Relaxed structures from a DFT study of an adlayer of SiH3 on Si-terminated MnP-type RhSi(011) (axes b < a < c)

They can include metastable forms and reference structures, such as a clean host or a free molecule. Learned potentials proposed many of the starting structures, and made any amorphous part.

A slab (H12Rh48Si52), relaxed in rev-vdW-DF2 with the first 48 atoms held:
112
Lattice="13.2151 0 0 -5.5688 11.9845 0 0 0 25" pbc="T T F"
Si 12.645 1.027 6
Si 5.431 1.414 6
Si 7.949 4.023 6
Si 0.735 4.41 6
Si 3.253 7.019 6
Si 9.255 7.406 6
Si -1.443 10.016 6
Si 4.559 10.403 6
Rh 10.353 0.718 6.726
Rh 1.421 2.201 6.726
Rh 5.657 3.714 6.726
Rh 9.94 5.197 6.726
Rh 0.961 6.71 6.726
Rh 5.244 8.194 6.726
Rh -3.735 9.707 6.726
Rh 0.548 11.19 6.726
Rh 3.475 0.243 6.992
Rh 7.711 1.756 6.992
Rh -1.221 3.239 6.992
Rh 3.015 4.752 6.992
Rh 7.298 6.235 6.992
Rh -1.681 7.748 6.992
Rh 2.602 9.231 6.992
Rh 6.838 10.744 6.992
Si 3.701 2.543 7.718
Si 9.702 2.93 7.718
Si -0.995 5.539 7.718
Si 5.006 5.926 7.718
Si 7.524 8.535 7.718
Si 0.31 8.922 7.718
Si 2.828 11.531 7.718
Si -4.386 11.918 7.718
Si 0.161 2.173 8.795
Si 6.162 2.559 8.795
Si 8.68 5.169 8.795
Si 1.466 5.556 8.795
Si 3.984 8.165 8.795
Si -3.23 8.552 8.795
Si -0.712 11.161 8.795
Si 5.289 11.548 8.795
Rh 6.848 0.35 9.521
Rh 11.084 1.863 9.521
Rh 2.152 3.346 9.521
Rh 6.388 4.859 9.521
Rh -2.544 6.343 9.521
Rh 1.692 7.856 9.521
Rh 5.975 9.339 9.521
Rh -3.004 10.852 9.521
Rh 8.446 2.919 9.736
Rh 3.743 5.9 9.724
Rh 8.028 7.391 9.732
Rh -0.963 8.88 9.734
Rh 7.577 11.887 9.726
Rh 4.209 1.404 9.788
Rh -0.477 4.385 9.779
Rh 3.332 10.39 9.783
Si -0.257 6.698 10.45
Si 9.124 0.72 10.468
Si 4.437 3.718 10.485
Si 10.445 4.079 10.453
Si 8.292 9.656 10.533
Si 1.878 1.107 10.552
Si 5.706 7.088 10.554
Si 0.995 10.093 10.558
Si 5.68 0.522 11.633
Si 11.797 0.819 11.612
Si 0.997 3.517 11.642
Si 7.052 3.845 11.648
Si 9.436 6.496 11.6
Si 2.381 6.829 11.605
Si 4.794 9.473 11.621
Si -2.285 9.848 11.595
Rh 7.748 1.63 12.294
Rh 3.06 4.655 12.298
Rh 7.159 6.235 12.281
Rh 6.905 10.589 12.26
Rh 3.416 0.176 12.399
Rh -1.259 3.137 12.428
Rh -1.712 7.647 12.355
Rh 2.516 9.169 12.372
Rh 5.053 2.689 12.512
Rh 9.298 4.17 12.492
Rh 0.327 5.693 12.49
Rh 4.192 11.644 12.471
Rh 0.8 1.239 12.824
Rh 4.549 7.239 12.826
Rh 8.919 8.665 12.814
Rh -0.092 10.239 12.828
Si 9.972 1.951 12.997
Si -1.958 5.354 13.012
Si 0.574 7.958 13.009
Si -4.118 10.982 13.016
Si 2.805 2.445 13.098
Si 5.314 4.975 13.066
Si 6.585 8.401 13.097
Si 1.933 11.422 13.087
Si -2.772 7.657 14.493
Si 3.081 8.309 14.52
Si -1.435 11.457 14.548
H 0.436 1.052 14.568
Si -0.642 2.306 14.559
H 4.136 7.051 14.575
H 8.92 8.251 14.582
H -0.461 10.12 14.581
H 10.159 6.257 15.014
H 1.918 7.588 15.178
H 11.483 1.571 15.296
H 4.852 0.459 15.412
H -2.539 10.872 15.392
H -0.045 3.285 15.519
H 3.596 9.287 15.526
H -2.045 8.356 15.593

A slab (H18Rh48Si54), relaxed in rev-vdW-DF2 with the first 48 atoms held:
120
Lattice="13.2151 0 0 -5.5688 11.9845 0 0 0 25" pbc="T T F"
Si 12.645 1.027 6
Si 5.431 1.414 6
Si 7.949 4.023 6
Si 0.735 4.41 6
Si 3.253 7.019 6
Si 9.255 7.406 6
Si -1.443 10.016 6
Si 4.559 10.403 6
Rh 10.353 0.718 6.726
Rh 1.421 2.201 6.726
Rh 5.657 3.714 6.726
Rh 9.94 5.197 6.726
Rh 0.961 6.71 6.726
Rh 5.244 8.194 6.726
Rh -3.735 9.707 6.726
Rh 0.548 11.19 6.726
Rh 3.475 0.243 6.992
Rh 7.711 1.756 6.992
Rh -1.221 3.239 6.992
Rh 3.015 4.752 6.992
Rh 7.298 6.235 6.992
Rh -1.681 7.748 6.992
Rh 2.602 9.231 6.992
Rh 6.838 10.744 6.992
Si 3.701 2.543 7.718
Si 9.702 2.93 7.718
Si -0.995 5.539 7.718
Si 5.006 5.926 7.718
Si 7.524 8.535 7.718
Si 0.31 8.922 7.718
Si 2.828 11.531 7.718
Si -4.386 11.918 7.718
Si 0.161 2.173 8.795
Si 6.162 2.559 8.795
Si 8.68 5.169 8.795
Si 1.466 5.556 8.795
Si 3.984 8.165 8.795
Si -3.23 8.552 8.795
Si -0.712 11.161 8.795
Si 5.289 11.548 8.795
Rh 6.848 0.35 9.521
Rh 11.084 1.863 9.521
Rh 2.152 3.346 9.521
Rh 6.388 4.859 9.521
Rh -2.544 6.343 9.521
Rh 1.692 7.856 9.521
Rh 5.975 9.339 9.521
Rh -3.004 10.852 9.521
Rh 8.457 2.897 9.724
Rh 3.749 5.912 9.723
Rh 8.017 7.373 9.747
Rh -0.968 8.88 9.735
Rh 3.319 10.375 9.739
Rh 7.573 11.869 9.746
Rh 4.21 1.41 9.794
Rh -0.489 4.398 9.779
Si 4.427 3.725 10.463
Si -0.264 6.713 10.467
Si 9.181 0.664 10.564
Si 1.877 1.111 10.577
Si 10.395 4.108 10.551
Si 5.702 7.103 10.553
Si 8.313 9.649 10.579
Si 0.992 10.095 10.584
Si 5.727 0.551 11.627
Si 11.865 0.915 11.595
Si 1.009 3.574 11.625
Si 7.122 3.856 11.589
Si 9.493 6.657 11.603
Si 2.394 6.896 11.596
Si 4.809 9.629 11.581
Si -2.198 9.928 11.604
Rh 7.832 1.672 12.285
Rh 3.075 4.713 12.289
Rh 3.469 0.249 12.43
Rh -1.248 3.248 12.422
Rh 7.251 6.234 12.394
Rh 2.586 9.255 12.363
Rh 6.894 10.706 12.394
Rh 5.079 2.716 12.485
Rh 0.36 5.757 12.51
Rh -1.661 7.759 12.45
Rh 9.305 4.295 12.822
Rh 4.6 7.272 12.821
Rh 0.829 1.327 12.862
Rh 8.943 8.784 12.924
Rh -0.02 10.302 12.915
Rh 4.303 11.739 12.902
Si 10.02 2.067 13.029
Si 5.303 4.997 12.969
Si -1.9 5.476 13.022
Si 2.832 2.523 13.102
Si 0.656 8.011 13.113
Si 6.616 8.438 13.058
Si -4.042 11.081 13.054
Si 1.972 11.495 13.123
Si 7.714 5.227 14.513
Si 3.007 8.282 14.46
H 0.465 1.276 14.632
Si -0.471 2.626 14.58
H 8.941 4.14 14.589
H 4.052 7.049 14.589
Si -2.672 7.889 14.594
Si 5.904 10.829 14.559
Si -1.314 11.639 14.591
H 8.974 8.429 14.674
H -0.375 10.277 14.675
H 4.363 11.385 14.676
H 1.686 7.5 14.809
H 6.593 4.336 15.012
H -2.894 6.54 15.234
H 5.682 9.448 15.152
H 5.038 0.671 15.36
H 0.315 3.627 15.367
H 11.656 2.124 15.491
H -2.402 11.155 15.513
H 8.003 6.168 15.637
H -1.999 8.709 15.644
H 6.629 11.585 15.622
H 3.218 9.128 15.673

A slab (H18Rh48Si54), relaxed in rev-vdW-DF2 with the first 48 atoms held:
120
Lattice="13.2151 0 0 -5.5688 11.9845 0 0 0 25" pbc="T T F"
Si 12.645 1.027 6
Si 5.431 1.414 6
Si 7.949 4.023 6
Si 0.735 4.41 6
Si 3.253 7.019 6
Si 9.255 7.406 6
Si -1.443 10.016 6
Si 4.559 10.403 6
Rh 10.353 0.718 6.726
Rh 1.421 2.201 6.726
Rh 5.657 3.714 6.726
Rh 9.94 5.197 6.726
Rh 0.961 6.71 6.726
Rh 5.244 8.194 6.726
Rh -3.735 9.707 6.726
Rh 0.548 11.19 6.726
Rh 3.475 0.243 6.992
Rh 7.711 1.756 6.992
Rh -1.221 3.239 6.992
Rh 3.015 4.752 6.992
Rh 7.298 6.235 6.992
Rh -1.681 7.748 6.992
Rh 2.602 9.231 6.992
Rh 6.838 10.744 6.992
Si 3.701 2.543 7.718
Si 9.702 2.93 7.718
Si -0.995 5.539 7.718
Si 5.006 5.926 7.718
Si 7.524 8.535 7.718
Si 0.31 8.922 7.718
Si 2.828 11.531 7.718
Si -4.386 11.918 7.718
Si 0.161 2.173 8.795
Si 6.162 2.559 8.795
Si 8.68 5.169 8.795
Si 1.466 5.556 8.795
Si 3.984 8.165 8.795
Si -3.23 8.552 8.795
Si -0.712 11.161 8.795
Si 5.289 11.548 8.795
Rh 6.848 0.35 9.521
Rh 11.084 1.863 9.521
Rh 2.152 3.346 9.521
Rh 6.388 4.859 9.521
Rh -2.544 6.343 9.521
Rh 1.692 7.856 9.521
Rh 5.975 9.339 9.521
Rh -3.004 10.852 9.521
Rh 4.2 1.364 9.738
Rh 8.444 2.884 9.744
Rh -0.492 4.407 9.74
Rh 3.754 5.882 9.73
Rh -0.937 8.901 9.727
Rh 3.319 10.365 9.743
Rh 8.024 7.393 9.775
Rh 7.57 11.905 9.776
Si 1.938 1.089 10.477
Si -0.224 6.674 10.538
Si 8.255 9.707 10.451
Si 9.173 0.668 10.584
Si 4.49 3.644 10.566
Si 10.389 4.109 10.577
Si 5.689 7.109 10.567
Si 1.005 10.104 10.556
Si 5.67 0.664 11.603
Si 11.771 0.953 11.634
Si 0.961 3.527 11.589
Si 7.166 3.929 11.592
Si 9.52 6.564 11.62
Si 2.455 6.901 11.577
Si 4.79 9.68 11.6
Si -2.269 9.872 11.607
Rh -1.322 3.315 12.3
Rh 3.062 4.7 12.308
Rh -1.577 7.668 12.281
Rh 7.74 1.757 12.408
Rh 7.249 6.26 12.412
Rh 2.571 9.246 12.41
Rh 3.472 0.227 12.451
Rh 0.807 1.229 12.517
Rh 8.872 8.738 12.489
Rh 6.826 10.755 12.46
Rh 0.446 5.693 12.791
Rh -0.063 10.27 12.843
Rh 5.102 2.78 12.933
Rh 9.295 4.358 12.896
Rh 4.616 7.316 12.871
Rh 4.231 11.824 12.907
Si 5.315 5.079 13.031
Si 0.617 8.023 13.016
Si 6.617 8.491 13.031
Si -4.068 11.006 13
Si 10.048 2.146 13.122
Si 2.734 2.438 13.133
Si -1.885 5.489 13.094
Si 1.921 11.47 13.055
Si 2.064 4.679 14.427
Si -1.65 11.178 14.547
Si 6.73 1.896 14.557
H 0.527 5.055 14.606
Si 8 5.661 14.593
H 4.281 7.189 14.629
Si 3.124 8.372 14.553
H -0.416 10.093 14.604
Si 5.965 11.22 14.616
H 5.15 2.447 14.673
H 1.947 3.112 14.74
H 8.949 4.326 14.673
H 4.334 11.482 14.672
H -2.755 10.271 15.049
H 6.521 0.528 15.171
H 2.002 7.572 15.181
H 12.106 0.393 15.371
H 8.754 6.684 15.38
H 6.892 5.164 15.485
H 7.422 2.681 15.62
H 2.796 5.162 15.635
H 3.557 9.328 15.614
H 5.977 10.049 15.558
H 4.23 0.115 15.682

A slab (H18Rh48Si54), relaxed in rev-vdW-DF2 with the first 48 atoms held:
120
Lattice="13.2151 0 0 -5.5688 11.9845 0 0 0 25" pbc="T T F"
Si 12.645 1.027 6
Si 5.431 1.414 6
Si 7.949 4.023 6
Si 0.735 4.41 6
Si 3.253 7.019 6
Si 9.255 7.406 6
Si -1.443 10.016 6
Si 4.559 10.403 6
Rh 10.353 0.718 6.726
Rh 1.421 2.201 6.726
Rh 5.657 3.714 6.726
Rh 9.94 5.197 6.726
Rh 0.961 6.71 6.726
Rh 5.244 8.194 6.726
Rh -3.735 9.707 6.726
Rh 0.548 11.19 6.726
Rh 3.475 0.243 6.992
Rh 7.711 1.756 6.992
Rh -1.221 3.239 6.992
Rh 3.015 4.752 6.992
Rh 7.298 6.235 6.992
Rh -1.681 7.748 6.992
Rh 2.602 9.231 6.992
Rh 6.838 10.744 6.992
Si 3.701 2.543 7.718
Si 9.702 2.93 7.718
Si -0.995 5.539 7.718
Si 5.006 5.926 7.718
Si 7.524 8.535 7.718
Si 0.31 8.922 7.718
Si 2.828 11.531 7.718
Si -4.386 11.918 7.718
Si 0.161 2.173 8.795
Si 6.162 2.559 8.795
Si 8.68 5.169 8.795
Si 1.466 5.556 8.795
Si 3.984 8.165 8.795
Si -3.23 8.552 8.795
Si -0.712 11.161 8.795
Si 5.289 11.548 8.795
Rh 6.848 0.35 9.521
Rh 11.084 1.863 9.521
Rh 2.152 3.346 9.521
Rh 6.388 4.859 9.521
Rh -2.544 6.343 9.521
Rh 1.692 7.856 9.521
Rh 5.975 9.339 9.521
Rh -3.004 10.852 9.521
Rh 8.457 2.896 9.725
Rh 3.746 5.909 9.719
Rh 8.016 7.372 9.743
Rh -0.966 8.883 9.734
Rh 3.316 10.371 9.749
Rh 7.574 11.871 9.742
Rh 4.211 1.411 9.794
Rh -0.49 4.396 9.777
Si 4.425 3.726 10.466
Si -0.263 6.71 10.459
Si 9.182 0.662 10.567
Si 1.876 1.114 10.577
Si 10.395 4.107 10.551
Si 5.699 7.103 10.553
Si 8.312 9.649 10.574
Si 0.998 10.096 10.587
Si 5.729 0.555 11.627
Si 11.863 0.917 11.594
Si 1.014 3.58 11.627
Si 7.124 3.856 11.588
Si 9.488 6.651 11.597
Si 2.418 6.9 11.602
Si 4.803 9.622 11.589
Si -2.209 9.933 11.601
Rh 7.835 1.672 12.289
Rh 3.079 4.719 12.3
Rh 3.468 0.255 12.429
Rh -1.245 3.249 12.421
Rh 7.256 6.235 12.389
Rh -1.669 7.758 12.431
Rh 2.584 9.245 12.412
Rh 6.9 10.708 12.378
Rh 5.082 2.719 12.486
Rh 0.359 5.764 12.51
Rh 9.306 4.294 12.821
Rh 4.619 7.278 12.834
Rh 0.829 1.331 12.86
Rh 8.947 8.787 12.922
Rh -0.026 10.315 12.897
Rh 4.308 11.737 12.905
Si 10.024 2.066 13.033
Si 5.309 4.999 12.974
Si -1.899 5.475 13.022
Si 0.634 8.027 13.035
Si 2.834 2.525 13.104
Si 6.627 8.445 13.06
Si -4.042 11.085 13.053
Si 1.976 11.495 13.129
Si 7.713 5.232 14.508
Si 3.046 8.236 14.52
H 0.468 1.276 14.629
Si -0.473 2.623 14.58
H 8.934 4.139 14.587
H 4.217 7.091 14.596
Si -2.667 7.885 14.583
Si 5.928 10.829 14.551
Si -1.328 11.63 14.593
H 8.981 8.438 14.673
H -0.389 10.277 14.665
H 4.385 11.373 14.681
H 6.584 4.345 15.001
H 1.873 7.388 15.004
H 5.738 9.439 15.133
H -2.893 6.533 15.218
H 5.014 0.661 15.372
H 0.305 3.626 15.371
H 11.655 2.111 15.486
H -2.423 11.137 15.503
H 7.999 6.17 15.634
H -1.98 8.694 15.631
H 6.661 11.582 15.609
H 3.359 9.15 15.66

A slab (H18Rh48Si54), relaxed in rev-vdW-DF2 with the first 48 atoms held:
120
Lattice="13.2151 0 0 -5.5688 11.9845 0 0 0 25" pbc="T T F"
Si 12.645 1.027 6
Si 5.431 1.414 6
Si 7.949 4.023 6
Si 0.735 4.41 6
Si 3.253 7.019 6
Si 9.255 7.406 6
Si -1.443 10.016 6
Si 4.559 10.403 6
Rh 10.353 0.718 6.726
Rh 1.421 2.201 6.726
Rh 5.657 3.714 6.726
Rh 9.94 5.197 6.726
Rh 0.961 6.71 6.726
Rh 5.244 8.194 6.726
Rh -3.735 9.707 6.726
Rh 0.548 11.19 6.726
Rh 3.475 0.243 6.992
Rh 7.711 1.756 6.992
Rh -1.221 3.239 6.992
Rh 3.015 4.752 6.992
Rh 7.298 6.235 6.992
Rh -1.681 7.748 6.992
Rh 2.602 9.231 6.992
Rh 6.838 10.744 6.992
Si 3.701 2.543 7.718
Si 9.702 2.93 7.718
Si -0.995 5.539 7.718
Si 5.006 5.926 7.718
Si 7.524 8.535 7.718
Si 0.31 8.922 7.718
Si 2.828 11.531 7.718
Si -4.386 11.918 7.718
Si 0.161 2.173 8.795
Si 6.162 2.559 8.795
Si 8.68 5.169 8.795
Si 1.466 5.556 8.795
Si 3.984 8.165 8.795
Si -3.23 8.552 8.795
Si -0.712 11.161 8.795
Si 5.289 11.548 8.795
Rh 6.848 0.35 9.521
Rh 11.084 1.863 9.521
Rh 2.152 3.346 9.521
Rh 6.388 4.859 9.521
Rh -2.544 6.343 9.521
Rh 1.692 7.856 9.521
Rh 5.975 9.339 9.521
Rh -3.004 10.852 9.521
Rh 8.448 2.877 9.741
Rh 3.75 5.909 9.721
Rh 8.014 7.367 9.745
Rh 3.329 10.354 9.739
Rh 7.573 11.871 9.745
Rh 4.218 1.425 9.765
Rh -0.492 4.396 9.775
Rh -0.949 8.909 9.778
Si -0.265 6.71 10.449
Si 4.448 3.712 10.478
Si 1.068 10.075 10.48
Si 9.175 0.646 10.569
Si 1.877 1.107 10.581
Si 10.385 4.109 10.561
Si 5.701 7.104 10.558
Si 8.301 9.653 10.583
Si 5.671 0.484 11.61
Si 11.858 0.921 11.588
Si 1.002 3.549 11.624
Si 7.146 3.889 11.578
Si 9.481 6.672 11.601
Si 2.425 6.875 11.611
Si 4.798 9.633 11.6
Si -2.32 9.93 11.637
Rh 3.373 0.296 12.316
Rh 3.101 4.671 12.277
Rh 7.727 1.681 12.353
Rh -1.274 3.251 12.404
Rh 7.263 6.231 12.416
Rh 2.598 9.202 12.448
Rh 6.869 10.731 12.399
Rh 0.355 5.731 12.482
Rh -1.695 7.742 12.454
Rh -0.067 10.197 12.515
Rh 5.117 2.699 12.572
Rh 4.635 7.265 12.841
Rh 0.778 1.353 12.876
Rh 9.31 4.309 12.868
Rh 8.926 8.812 12.912
Rh 4.23 11.755 12.902
Si 10.003 2.07 13.013
Si 5.306 5.003 12.981
Si -1.901 5.48 13.021
Si 0.626 7.996 13.011
Si 2.832 2.476 13.1
Si 6.617 8.46 13.063
Si -4.043 11.121 13.126
Si 1.868 11.396 13.207
Si 6.867 1.582 14.534
Si 7.782 5.295 14.544
Si 3.047 8.176 14.546
Si 5.852 10.88 14.541
Si -0.52 2.65 14.583
H 9.01 4.182 14.629
H 4.271 7.08 14.602
Si -2.58 8.153 14.612
H 4.266 11.421 14.639
H 0.438 1.327 14.662
H 9.008 8.461 14.669
H 1.367 11.887 14.759
H 1.934 7.276 15.048
H 5.48 1.623 15.111
H 6.688 4.406 15.111
H 5.641 9.513 15.16
H 0.23 3.678 15.369
H -1.985 9.264 15.42
H 11.587 2.152 15.473
H -2.617 6.946 15.51
H 7.817 1.927 15.638
H 8.125 6.241 15.648
H 6.528 11.673 15.609
H 3.359 9.096 15.683

A slab (H24Rh48Si56), relaxed in rev-vdW-DF2 with the first 48 atoms held:
128
Lattice="13.2151 0 0 -5.5688 11.9845 0 0 0 25" pbc="T T F"
Si 12.645 1.027 6
Si 5.431 1.414 6
Si 7.949 4.023 6
Si 0.735 4.41 6
Si 3.253 7.019 6
Si 9.255 7.406 6
Si -1.443 10.016 6
Si 4.559 10.403 6
Rh 10.353 0.718 6.726
Rh 1.421 2.201 6.726
Rh 5.657 3.714 6.726
Rh 9.94 5.197 6.726
Rh 0.961 6.71 6.726
Rh 5.244 8.194 6.726
Rh -3.735 9.707 6.726
Rh 0.548 11.19 6.726
Rh 3.475 0.243 6.992
Rh 7.711 1.756 6.992
Rh -1.221 3.239 6.992
Rh 3.015 4.752 6.992
Rh 7.298 6.235 6.992
Rh -1.681 7.748 6.992
Rh 2.602 9.231 6.992
Rh 6.838 10.744 6.992
Si 3.701 2.543 7.718
Si 9.702 2.93 7.718
Si -0.995 5.539 7.718
Si 5.006 5.926 7.718
Si 7.524 8.535 7.718
Si 0.31 8.922 7.718
Si 2.828 11.531 7.718
Si -4.386 11.918 7.718
Si 0.161 2.173 8.795
Si 6.162 2.559 8.795
Si 8.68 5.169 8.795
Si 1.466 5.556 8.795
Si 3.984 8.165 8.795
Si -3.23 8.552 8.795
Si -0.712 11.161 8.795
Si 5.289 11.548 8.795
Rh 6.848 0.35 9.521
Rh 11.084 1.863 9.521
Rh 2.152 3.346 9.521
Rh 6.388 4.859 9.521
Rh -2.544 6.343 9.521
Rh 1.692 7.856 9.521
Rh 5.975 9.339 9.521
Rh -3.004 10.852 9.521
Rh 4.247 1.422 9.777
Rh 8.456 2.953 9.777
Rh -0.449 4.418 9.777
Rh 3.76 5.949 9.777
Rh 8.07 7.415 9.777
Rh -0.936 8.945 9.777
Rh 3.374 10.411 9.777
Rh 7.583 11.941 9.777
Si 9.094 0.735 10.474
Si 1.966 1.066 10.474
Si 4.398 3.731 10.473
Si 10.485 4.063 10.474
Si -0.298 6.727 10.474
Si 5.789 7.059 10.473
Si 8.221 9.723 10.474
Si 1.093 10.055 10.474
Si 5.572 0.312 11.644
Si 11.587 0.691 11.644
Si 0.876 3.309 11.644
Si 6.891 3.687 11.645
Si 9.396 6.305 11.644
Si 2.195 6.683 11.644
Si 4.699 9.301 11.644
Si -2.501 9.679 11.645
Rh 3.228 0.043 12.261
Rh 7.635 1.447 12.262
Rh 11.747 3.04 12.262
Rh 2.939 4.443 12.261
Rh 7.051 6.035 12.261
Rh -1.757 7.439 12.262
Rh 2.355 9.032 12.262
Rh 6.762 10.436 12.261
Rh 0.58 1.031 12.513
Rh 4.95 2.458 12.513
Rh 9.099 4.027 12.514
Rh 0.255 5.454 12.514
Rh 4.403 7.023 12.513
Rh 8.773 8.45 12.514
Rh -0.293 10.019 12.515
Rh 4.078 11.446 12.514
Si 9.842 1.854 13.163
Si 2.666 2.217 13.162
Si 5.146 4.849 13.162
Si -2.03 5.213 13.163
Si 0.451 7.846 13.163
Si 6.489 8.209 13.162
Si -4.245 10.842 13.162
Si 1.793 11.205 13.163
Si 0.646 1.712 14.737
Si 5.54 2.805 14.737
Si 9.162 4.715 14.736
Si 0.852 5.801 14.736
Si 4.469 7.704 14.737
Si -3.852 8.798 14.737
Si -0.23 10.707 14.736
Si 4.675 11.794 14.736
H 10.209 1.504 14.784
H 2.194 2.403 14.783
H 5.514 4.5 14.783
H -2.502 5.397 14.784
H 0.818 7.495 14.784
H 6.017 8.395 14.783
H -3.878 10.493 14.783
H 1.322 11.389 14.784
H 6.9 2.75 15.365
H 0.022 2.922 15.365
H 2.216 5.751 15.357
H 8.543 5.932 15.358
H -2.491 8.743 15.365
H 3.845 8.915 15.365
H 6.039 11.745 15.357
H -0.849 11.923 15.359
H 0.963 0.755 15.85
H 4.538 2.689 15.85
H 9.469 3.76 15.853
H -0.144 5.677 15.853
H 4.786 6.747 15.85
H 8.361 8.682 15.85
H 0.078 9.751 15.853
H 3.68 11.67 15.853

A slab (H24Rh48Si56), relaxed in rev-vdW-DF2 with the first 48 atoms held:
128
Lattice="13.2151 0 0 -5.5688 11.9845 0 0 0 25" pbc="T T F"
Si 12.645 1.027 6
Si 5.431 1.414 6
Si 7.949 4.023 6
Si 0.735 4.41 6
Si 3.253 7.019 6
Si 9.255 7.406 6
Si -1.443 10.016 6
Si 4.559 10.403 6
Rh 10.353 0.718 6.726
Rh 1.421 2.201 6.726
Rh 5.657 3.714 6.726
Rh 9.94 5.197 6.726
Rh 0.961 6.71 6.726
Rh 5.244 8.194 6.726
Rh -3.735 9.707 6.726
Rh 0.548 11.19 6.726
Rh 3.475 0.243 6.992
Rh 7.711 1.756 6.992
Rh -1.221 3.239 6.992
Rh 3.015 4.752 6.992
Rh 7.298 6.235 6.992
Rh -1.681 7.748 6.992
Rh 2.602 9.231 6.992
Rh 6.838 10.744 6.992
Si 3.701 2.543 7.718
Si 9.702 2.93 7.718
Si -0.995 5.539 7.718
Si 5.006 5.926 7.718
Si 7.524 8.535 7.718
Si 0.31 8.922 7.718
Si 2.828 11.531 7.718
Si -4.386 11.918 7.718
Si 0.161 2.173 8.795
Si 6.162 2.559 8.795
Si 8.68 5.169 8.795
Si 1.466 5.556 8.795
Si 3.984 8.165 8.795
Si -3.23 8.552 8.795
Si -0.712 11.161 8.795
Si 5.289 11.548 8.795
Rh 6.848 0.35 9.521
Rh 11.084 1.863 9.521
Rh 2.152 3.346 9.521
Rh 6.388 4.859 9.521
Rh -2.544 6.343 9.521
Rh 1.692 7.856 9.521
Rh 5.975 9.339 9.521
Rh -3.004 10.852 9.521
Rh 3.739 5.892 9.744
Rh -0.957 8.896 9.745
Rh 7.578 11.873 9.746
Rh 4.21 1.403 9.793
Rh 8.45 2.876 9.753
Rh -0.48 4.406 9.785
Rh 8.015 7.373 9.755
Rh 3.312 10.364 9.761
Si 4.435 3.708 10.463
Si -0.249 6.716 10.458
Si 9.172 0.653 10.574
Si 1.888 1.111 10.589
Si 10.401 4.111 10.556
Si 5.702 7.108 10.567
Si 8.313 9.656 10.575
Si 1.014 10.102 10.596
Si 5.752 0.566 11.629
Si 11.899 0.952 11.579
Si 1.072 3.575 11.633
Si 7.189 3.932 11.577
Si 9.522 6.681 11.595
Si 2.483 6.963 11.599
Si 4.816 9.672 11.595
Si -2.215 9.976 11.605
Rh 7.784 1.762 12.427
Rh -1.206 3.292 12.415
Rh 3.073 4.779 12.425
Rh 7.313 6.277 12.443
Rh -1.632 7.785 12.422
Rh 6.917 10.763 12.405
Rh 3.491 0.312 12.477
Rh 5.119 2.784 12.517
Rh 0.411 5.793 12.528
Rh 2.615 9.286 12.49
Rh 9.366 4.347 12.846
Rh 0.846 1.373 12.868
Si 5.372 5.059 12.946
Rh 4.678 7.332 12.852
Rh 8.978 8.819 12.905
Rh -0.03 10.341 12.861
Rh 4.286 11.798 12.882
Si 10.078 2.116 12.976
Si -1.841 5.515 13.026
Si 0.661 8.07 12.99
Si 6.665 8.503 13.049
Si -4.024 11.125 13.054
Si 2.888 2.518 13.274
Si 1.97 11.507 13.311
Si -0.642 2.501 14.571
H 9.095 4.302 14.646
Si 7.794 5.29 14.557
Si -2.63 7.866 14.577
Si 3.108 8.285 14.585
Si 5.912 10.875 14.551
Si -1.516 11.458 14.609
H 0.493 1.327 14.652
Si 7.302 1.696 14.705
Si 2.707 4.647 14.723
H 4.379 7.269 14.661
H 9.07 8.487 14.689
H -0.418 10.263 14.655
H 4.391 11.499 14.657
H 7.239 0.032 14.931
H 2.683 2.979 14.924
H 6.737 4.325 15.062
H 2.029 7.341 15.089
H 5.662 9.498 15.128
H 11.431 1.788 15.25
H -2.881 6.494 15.155
H -2.678 10.758 15.273
H 6.014 1.989 15.399
H 1.451 4.92 15.481
H -0.157 3.486 15.58
H 6.642 11.593 15.636
H 4.557 0.417 15.651
H 8.411 1.905 15.69
H 3.857 4.841 15.664
H 8.019 6.229 15.698
H -1.894 8.588 15.655
H 3.367 9.206 15.735
